Relaxed structures: Fm-3m NaF(100) on I4/mmm Sr2TiO4(001)

8 cells of NaF(100) on 5 of Sr2TiO4(001), with [010] along [2-10]; the film is strained by −4.5% and −4.5% in the plane and +1.7% along its normal. The learned potential PET-MAD placed the film on the substrate, for up to three pairs of terminations. DFT then relaxed up to 6 Å on each side of the interface, with the rest of the substrate held and the rest of the film rigid, and the same atoms of each slab alone.

The interface (64 F, 64 Na, 60 O, 30 Sr and 15 Ti atoms), relaxed in r2SCAN+rVV10:
233
Lattice="3.8813 7.7626 0 -7.7626 3.8813 0 0 0 50.4" pbc="T T F"
O -3.888 3.88 7.473
O -0.007 3.88 7.473
O -3.888 7.762 7.473
O -0.007 7.762 7.473
O 3.874 7.762 7.473
Sr -1.936 1.946 7.639
Sr -5.817 5.828 7.639
Sr -1.936 5.828 7.639
Sr 1.946 5.828 7.639
Sr -1.936 9.709 7.639
Ti 0.002 0.004 9.413
O -3.884 1.941 9.425
O -0.003 1.942 9.425
O -5.825 3.882 9.427
Ti -3.879 3.885 9.413
O -1.944 3.882 9.427
Ti 0.002 3.885 9.413
O 1.937 3.883 9.427
O -3.884 5.823 9.425
O -0.003 5.823 9.425
Ti -3.879 7.767 9.413
O -1.944 7.764 9.427
Ti 0.002 7.767 9.413
O 1.937 7.764 9.427
O -3.884 9.704 9.425
Sr -1.939 1.944 11.271
Sr -5.82 5.825 11.271
Sr -1.939 5.825 11.271
Sr 1.942 5.825 11.271
Sr -1.939 9.706 11.271
O -3.886 3.882 11.426
O -0.005 3.882 11.426
O -3.886 7.764 11.426
O -0.005 7.763 11.426
O 3.876 7.763 11.426
O -1.941 1.941 13.739
O -5.822 5.822 13.739
O -1.941 5.822 13.739
O 1.941 5.822 13.739
O -1.941 9.703 13.739
Sr 0 0 13.898
Sr -3.881 3.881 13.898
Sr 0 3.881 13.898
Sr -3.881 7.763 13.898
Sr 0 7.763 13.898
O -3.881 1.941 15.729
Ti -1.941 1.941 15.729
O 0 1.941 15.729
O -5.822 3.881 15.729
O -1.941 3.881 15.729
O 1.941 3.881 15.729
Ti -5.822 5.822 15.729
O -3.881 5.822 15.729
Ti -1.941 5.822 15.729
O 0 5.822 15.729
Ti 1.941 5.822 15.729
O -1.941 7.763 15.729
O 1.941 7.763 15.729
O -3.881 9.703 15.729
Ti -1.941 9.703 15.729
Sr 0 0 17.559
Sr -3.881 3.881 17.559
Sr 0 3.881 17.559
Sr -3.881 7.763 17.559
Sr 0 7.763 17.559
O -1.941 1.941 17.718
O -5.822 5.822 17.718
O -1.941 5.822 17.718
O 1.941 5.822 17.718
O -1.941 9.703 17.718
O -3.859 3.861 20.02
O -0.02 3.894 20.017
O 3.87 7.74 20.019
O -3.861 7.783 20.018
O 0.002 7.764 20.047
Sr -1.957 1.927 20.179
Sr -5.82 5.819 20.166
Sr -1.926 5.837 20.178
Sr 1.928 5.837 20.178
Sr -1.924 9.689 20.178
O -0.008 1.926 21.974
O -5.806 3.868 21.977
Ti -3.865 3.884 22.016
O -1.938 3.879 22.024
Ti -0.014 3.879 22.007
O 1.931 3.89 21.97
O -3.867 5.834 21.973
Ti -3.883 7.778 22.01
O -3.879 9.703 22.024
Ti -3.878 11.629 22.01
O -3.865 1.945 22.072
O -0.011 5.814 22.059
O 1.95 7.748 22.064
O -1.944 7.776 22.066
Ti 0 7.764 22.094
Sr -5.819 5.825 23.726
Sr -1.85 1.906 23.834
Sr 1.903 5.737 23.831
Sr -2.018 5.852 23.833
Sr -1.918 9.787 23.836
O 0.011 3.779 23.969
O -7.656 3.888 23.973
O -3.883 3.99 23.973
O 0.005 7.748 24.005
O -3.984 7.757 23.97
Na 0.061 3.127 26.272
Na -6.97 3.943 26.287
Na -3.913 4.674 26.281
F -5.808 5.838 26.277
Na -4.637 7.729 26.277
F -1.099 1.207 26.445
F 1.205 5.015 26.437
F -2.747 6.594 26.445
F -5.05 2.783 26.458
F -1.923 3.906 26.636
F -3.858 9.715 26.637
Na -3.055 2.01 26.82
Na -0.785 5.803 26.811
Na 2.007 6.973 26.802
Na -1.961 8.584 26.82
F 0.026 7.785 27.021
Na -5.804 5.84 28.73
F 0.05 2.978 28.847
F -3.894 4.822 28.85
Na -0.954 1.069 28.946
F -6.822 3.93 28.851
Na -1.921 3.902 28.939
Na 1.07 4.873 28.945
F -4.785 7.749 28.85
Na -3.862 9.72 28.941
Na -4.913 2.926 28.954
Na -2.89 6.729 28.954
F 1.991 6.85 29.049
F -2.931 1.991 29.058
F -0.91 5.812 29.053
F -1.95 8.709 29.058
Na 0.023 7.781 29.175
F -5.802 5.84 31.25
F -0.952 1.012 31.303
Na -2.9 1.974 31.342
F -4.855 2.928 31.306
Na 0.033 2.942 31.27
Na -6.785 3.913 31.273
F -1.921 3.9 31.302
Na -3.875 4.858 31.276
F 1.014 4.872 31.302
Na -0.94 5.825 31.341
F -2.89 6.787 31.306
Na 1.976 6.821 31.339
Na -4.82 7.767 31.271
Na -1.936 8.74 31.342
F -3.861 9.721 31.302
F 0.021 7.781 31.392
Na -0.95 0.989 33.644
F -2.891 1.959 33.644
Na -4.831 2.93 33.644
F 0.02 2.93 33.644
F -6.772 3.9 33.644
Na -1.92 3.9 33.644
F -3.861 4.87 33.644
Na 0.991 4.87 33.644
Na -5.802 5.841 33.644
F -0.95 5.841 33.644
Na -2.891 6.811 33.644
F 1.961 6.811 33.644
F -4.831 7.781 33.644
Na 0.02 7.781 33.644
F -1.92 8.752 33.644
Na -3.861 9.722 33.644
F -0.95 0.989 35.955
Na -2.891 1.959 35.955
F -4.831 2.93 35.955
Na 0.02 2.93 35.955
Na -6.772 3.9 35.955
F -1.92 3.9 35.955
Na -3.861 4.87 35.955
F 0.991 4.87 35.955
F -5.802 5.841 35.955
Na -0.95 5.841 35.955
F -2.891 6.811 35.955
Na 1.961 6.811 35.955
Na -4.831 7.781 35.955
F 0.02 7.781 35.955
Na -1.92 8.752 35.955
F -3.861 9.722 35.955
Na -0.95 0.989 38.266
F -2.891 1.959 38.266
Na -4.831 2.93 38.266
F 0.02 2.93 38.266
F -6.772 3.9 38.266
Na -1.92 3.9 38.266
F -3.861 4.87 38.266
Na 0.991 4.87 38.266
Na -5.802 5.841 38.266
F -0.95 5.841 38.266
Na -2.891 6.811 38.266
F 1.961 6.811 38.266
F -4.831 7.781 38.266
Na 0.02 7.781 38.266
F -1.92 8.752 38.266
Na -3.861 9.722 38.266
F -0.942 0.994 40.586
Na -2.884 1.963 40.595
F -4.823 2.934 40.586
Na 0.027 2.933 40.595
Na -6.766 3.904 40.595
F -1.912 3.905 40.586
Na -3.855 4.874 40.595
F 0.999 4.875 40.586
F -5.794 5.845 40.586
Na -0.944 5.844 40.595
F -2.883 6.816 40.586
Na 1.967 6.815 40.595
Na -4.825 7.785 40.595
F 0.028 7.786 40.586
Na -1.914 8.755 40.595
F -3.853 9.727 40.586
Na -0.949 0.987 42.9
F -2.889 1.959 42.948
Na -4.83 2.928 42.9
F 0.022 2.929 42.948
F -6.77 3.899 42.948
Na -1.919 3.898 42.9
F -3.859 4.87 42.948
Na 0.992 4.869 42.9
Na -5.8 5.839 42.9
F -0.948 5.84 42.948
Na -2.889 6.809 42.9
F 1.963 6.81 42.948
F -4.829 7.781 42.948
Na 0.021 7.78 42.9
F -1.918 8.751 42.948
Na -3.86 9.72 42.9

The strained slab of Fm-3m NaF(100) alone (64 F and 64 Na atoms), relaxed in r2SCAN+rVV10:
128
Lattice="3.8813 7.7626 0 -7.7626 3.8813 0 0 0 30.24" pbc="T T F"
F -0.945 0.986 6.982
Na -2.886 1.955 7.001
F -4.826 2.927 6.981
Na 0.025 2.926 6.997
Na -6.767 3.897 6.999
F -1.915 3.897 6.982
Na -3.856 4.867 6.996
F 0.996 4.867 6.981
F -5.796 5.838 6.983
Na -0.944 5.838 6.998
F -2.885 6.808 6.98
Na 1.967 6.808 6.997
Na -4.826 7.778 6.999
F 0.026 7.779 6.981
Na -1.915 8.749 6.995
F -3.856 9.719 6.983
Na -0.947 0.987 9.316
F -2.887 1.957 9.322
Na -4.828 2.927 9.315
F 0.024 2.927 9.321
F -6.768 3.897 9.322
Na -1.917 3.898 9.316
F -3.857 4.868 9.321
Na 0.994 4.867 9.316
Na -5.798 5.837 9.317
F -0.946 5.839 9.321
Na -2.887 6.808 9.315
F 1.964 6.808 9.321
F -4.828 7.779 9.322
Na 0.024 7.78 9.319
F -1.917 8.749 9.32
Na -3.858 9.719 9.319
F -0.947 0.987 11.648
Na -2.887 1.958 11.65
F -4.828 2.927 11.648
Na 0.023 2.928 11.648
Na -6.769 3.898 11.65
F -1.917 3.899 11.648
Na -3.859 4.868 11.648
F 0.994 4.869 11.648
F -5.799 5.839 11.649
Na -0.947 5.839 11.649
F -2.888 6.809 11.648
Na 1.963 6.81 11.648
Na -4.829 7.779 11.649
F 0.023 7.78 11.649
Na -1.918 8.749 11.647
F -3.858 9.72 11.649
Na -0.948 0.988 13.975
F -2.889 1.958 13.975
Na -4.829 2.929 13.975
F 0.022 2.928 13.975
F -6.77 3.899 13.975
Na -1.918 3.899 13.975
F -3.859 4.869 13.975
Na 0.993 4.869 13.975
Na -5.8 5.84 13.975
F -0.948 5.84 13.975
Na -2.889 6.81 13.975
F 1.963 6.81 13.975
F -4.829 7.78 13.975
Na 0.022 7.78 13.975
F -1.918 8.75 13.975
Na -3.859 9.721 13.975
F -0.948 0.988 16.286
Na -2.889 1.958 16.286
F -4.829 2.929 16.286
Na 0.022 2.928 16.286
Na -6.77 3.899 16.286
F -1.918 3.899 16.286
Na -3.859 4.869 16.286
F 0.993 4.869 16.286
F -5.8 5.84 16.286
Na -0.948 5.84 16.286
F -2.889 6.81 16.286
Na 1.963 6.81 16.286
Na -4.829 7.78 16.286
F 0.022 7.78 16.286
Na -1.918 8.75 16.286
F -3.859 9.721 16.286
Na -0.948 0.988 18.597
F -2.889 1.958 18.597
Na -4.829 2.929 18.597
F 0.022 2.928 18.597
F -6.77 3.899 18.597
Na -1.918 3.899 18.597
F -3.859 4.869 18.597
Na 0.993 4.869 18.597
Na -5.8 5.84 18.597
F -0.948 5.84 18.597
Na -2.889 6.81 18.597
F 1.963 6.81 18.597
F -4.829 7.78 18.597
Na 0.022 7.78 18.597
F -1.918 8.75 18.597
Na -3.859 9.721 18.597
F -0.94 0.993 20.917
Na -2.882 1.962 20.926
F -4.821 2.933 20.917
Na 0.029 2.932 20.926
Na -6.764 3.903 20.926
F -1.91 3.904 20.917
Na -3.853 4.873 20.926
F 1.001 4.874 20.917
F -5.792 5.844 20.917
Na -0.942 5.843 20.926
F -2.881 6.814 20.917
Na 1.969 6.814 20.926
Na -4.823 7.784 20.926
F 0.03 7.785 20.917
Na -1.912 8.754 20.926
F -3.851 9.726 20.917
Na -0.947 0.986 23.231
Na -4.828 2.927 23.231
Na -1.917 3.897 23.231
Na 0.994 4.868 23.231
Na -5.798 5.838 23.231
Na -2.887 6.808 23.231
Na 0.024 7.779 23.231
Na -3.858 9.719 23.231
F -2.887 1.958 23.28
F 0.024 2.928 23.28
F -6.768 3.898 23.28
F -3.857 4.869 23.28
F -0.946 5.839 23.28
F 1.965 6.809 23.28
F -4.827 7.779 23.28
F -1.916 8.75 23.28
